Relaxed surfaces of LaThCuSi2Ni (P3m1)

Miller indices refer to the conventional cell with roughly a = 4.2 Å, c = 8.2 Å. A slab's termination, or an adsorbate's site, needn't be the most stable one. Unless it was free, the lattice is the bulk crystal's, which may come from another functional.

A (01-12) slab (5 Cu, 5 La, 5 Ni, 10 Si and 5 Th atoms), relaxed in r2SCAN with the first 6 atoms held:
30
Lattice="4.1462 0 0 0 10.9373 0 0 0 27.5146" pbc="T T F"
Cu 2.073 7.109 13.237
Si 0 1.54 13.324
Th 2.073 10.24 13.685
La 0 4.65 13.79
Si 0 7.893 14.141
Ni 2.073 2.267 14.278
Cu 2.073 2.535 8.107
Si 0 7.766 8.075
Th 2.073 5.664 8.344
La 0 10.846 8.428
Si 0 3.266 8.624
Ni 2.073 8.629 8.767
Cu 0 4.829 10.472
Si 2.073 10.151 10.608
Th 0 7.933 11.048
La 2.073 2.334 11.091
Si 2.073 5.557 11.421
Ni 0 10.908 11.512
Si 2.073 3.887 16.027
Cu 0 9.396 15.98
Th 0 1.602 16.346
La 2.073 6.957 16.476
Si 2.073 10.157 16.912
Ni 0 4.51 17.121
Cu 2.073 0.854 18.688
Si 0 6.276 18.762
Th 2.073 3.936 19.084
La 0 9.41 19.102
Ni 2.073 6.841 19.331
Si 0 1.763 19.358

A (0001) slab (2 Cu, 2 La, 2 Ni, 4 Si and 2 Th atoms), relaxed in r2SCAN with the first 6 atoms held:
12
Lattice="4.1462 0 0 -2.0731 3.5907 0 0 0 29.9233" pbc="T T F"
Ni 2.073 1.197 11.736
Si 0 2.394 11.814
La 0 0 13.854
Si 2.073 1.197 16.069
Cu 0 2.394 16.072
Th 0 0 18.139
Cu 0 2.394 7.782
Si 2.073 1.197 7.946
Th 0 0 9.79
Si 0 2.394 20.035
Ni 2.073 1.197 20.354
La 0 0 21.995

A (10-12) slab (5 Cu, 5 La, 5 Ni, 10 Si and 5 Th atoms), relaxed in r2SCAN with the first 6 atoms held:
30
Lattice="4.1462 0 0 0 10.9373 0 0 0 27.4618" pbc="T T F"
Si 2.073 10.054 13.237
Cu 0 4.686 13.324
La 0 1.441 13.673
Th 2.073 7.031 13.779
Ni 0 9.21 14.088
Si 2.073 3.898 14.225
Si 2.073 3.69 8.04
La 0 5.976 8.24
Cu 0 9.243 8.157
Th 2.073 0.726 8.505
Ni 0 2.809 8.626
Si 2.073 8.472 8.72
Cu 2.073 6.927 10.538
Si 0 1.456 10.573
La 2.073 3.776 11.048
Th 0 9.326 11.069
Ni 2.073 0.563 11.322
Si 0 6.221 11.484
Si 0 7.721 15.965
Cu 2.073 2.408 16.06
La 2.073 10.065 16.353
Th 0 4.743 16.479
Si 0 1.623 16.936
Ni 2.073 6.974 16.93
Si 2.073 5.383 18.711
Cu 0 0.085 18.784
Th 2.073 2.355 19.031
Ni 0 4.632 19.207
La 0 7.838 19.181
Si 2.073 10.158 19.415

A (01-13) slab (5 Cu, 5 La, 5 Ni, 10 Si and 5 Th atoms), relaxed in r2SCAN with the first 10 atoms held:
30
Lattice="4.1462 0 0 -2.0731 13.568 0 0 0 26.2524" pbc="T T F"
Cu 2.073 7.948 11.153
Si 0 8.897 11.883
La 0 5.649 12.186
Si 0 2.508 12.351
Ni 2.073 3.411 13.14
Th 2.073 0.388 13.15
Cu 0 10.799 13.336
Si 2.073 11.747 14.066
La 2.073 8.5 14.369
Si 2.073 5.359 14.534
La 2.073 13.192 7.931
Si 2.073 10.276 8.18
Ni 0 11.358 8.649
Th 0 8.33 8.876
Cu 0 5.25 9.23
Si 2.073 6.098 9.572
La 2.073 2.905 10.146
Si 0 13.325 10.101
Ni 0 0.623 10.82
Th 2.073 11.158 11.051
Th 0 3.12 15.327
Cu 0 0.044 15.575
Ni 0 6.064 15.682
Si 2.073 1.055 16.165
La 0 11.377 16.444
Si 0 8.318 16.65
Ni 2.073 9.026 17.171
Cu 2.073 3.111 17.546
Th 2.073 6.236 17.607
Si 0 4.252 18.004
